Relaxed surfaces of Si3Ni3Al2 (R-3m)

Miller indices refer to the conventional cell with roughly a = 3.9 Å, c = 23.9 Å. A slab's termination, or an adsorbate's site, needn't be the most stable one. Unless it was free, the lattice is the bulk crystal's, which may come from another functional.

A (0001) slab (2 Al, 3 Ni and 3 Si atoms), relaxed in RPBE with the first 4 atoms held:
8
Lattice="3.9073 0 0 -1.9536 3.3838 0 0 0 20.6751" pbc="T T F"
Si 0 0 5.985
Ni 0 2.256 6.594
Si 1.954 1.128 7.464
Al 0 2.256 8.955
Ni 1.954 1.128 9.904
Si 0 0 10.816
Ni 0 2.256 11.453
Al 1.954 1.128 12.466

A (0001) slab with CO added as an adsorbate (6 Al, 1 C, 9 Ni, 1 O and 9 Si atoms), relaxed in RPBE with the first 12 atoms held:
26
Lattice="0 6.7676 0 -5.8609 3.3838 0 0 0 20.6751" pbc="T T F"
Si 0 0 5.985
Si -1.954 3.384 5.985
Si -3.907 6.768 5.985
Ni -3.907 2.256 6.594
Ni 0 2.256 6.594
Ni -1.954 5.64 6.594
Si -1.954 1.128 7.464
Si -3.907 4.512 7.464
Si 0 4.512 7.464
Al -3.907 2.256 8.955
Al 0 2.256 8.955
Al -1.954 5.64 8.955
Ni -1.958 1.138 9.878
Ni -3.909 4.515 9.927
Ni 0 4.509 9.976
Si -0.011 6.769 10.742
Si -1.961 3.377 10.795
Si -3.895 6.771 10.769
Ni -5.845 5.656 11.449
Ni -3.861 2.252 11.468
Ni -1.968 5.617 11.476
Al -3.928 4.617 12.531
Al -1.88 7.851 12.456
Al -0.131 4.416 12.613
C -4.625 9.179 13.185
O -4.447 3.428 13.959

A (0001) slab with CO added as an adsorbate (6 Al, 1 C, 9 Ni, 1 O and 9 Si atoms), relaxed in RPBE with the first 12 atoms held:
26
Lattice="0 6.7676 0 -5.8609 3.3838 0 0 0 20.6751" pbc="T T F"
Si 0 0 5.985
Si -1.954 3.384 5.985
Si -3.907 6.768 5.985
Ni -3.907 2.256 6.594
Ni 0 2.256 6.594
Ni -1.954 5.64 6.594
Si -1.954 1.128 7.464
Si -3.907 4.512 7.464
Si 0 4.512 7.464
Al -3.907 2.256 8.955
Al 0 2.256 8.955
Al -1.954 5.64 8.955
Ni -3.886 4.499 9.926
Ni -5.857 7.92 9.949
Ni -1.973 7.88 9.949
Si -1.963 3.389 10.75
Si -3.872 6.777 10.883
Si -5.852 10.116 10.883
Ni -5.811 5.611 11.268
Ni -1.94 5.636 11.505
Ni -3.897 9.014 11.505
Al -1.868 1.261 12.647
Al -0.073 4.371 12.647
Al -3.866 4.488 12.586
C -0.146 2.34 13.297
O -4.962 5.121 13.924

A (0001) slab with CO added as an adsorbate (6 Al, 1 C, 9 Ni, 1 O and 9 Si atoms), relaxed in RPBE with the first 12 atoms held:
26
Lattice="0 6.7676 0 -5.8609 3.3838 0 0 0 20.6751" pbc="T T F"
Si 0 0 5.985
Si -1.954 3.384 5.985
Si -3.907 6.768 5.985
Ni -3.907 2.256 6.594
Ni 0 2.256 6.594
Ni -1.954 5.64 6.594
Si -1.954 1.128 7.464
Si -3.907 4.512 7.464
Si 0 4.512 7.464
Al -3.907 2.256 8.955
Al 0 2.256 8.955
Al -1.954 5.64 8.955
Ni -3.9 4.536 9.872
Ni -0.018 4.493 9.872
Ni -1.965 1.134 10.016
Si -5.683 3.281 10.823
Si -1.987 3.338 10.811
Si -3.884 6.819 10.811
Ni -5.807 5.601 11.392
Ni -1.893 5.612 11.392
Ni -3.779 2.182 12.046
Al -0.037 4.43 12.451
Al -3.855 4.584 12.451
Al -1.605 0.927 12.578
C -3.092 1.785 13.767
O -3.326 1.92 14.925
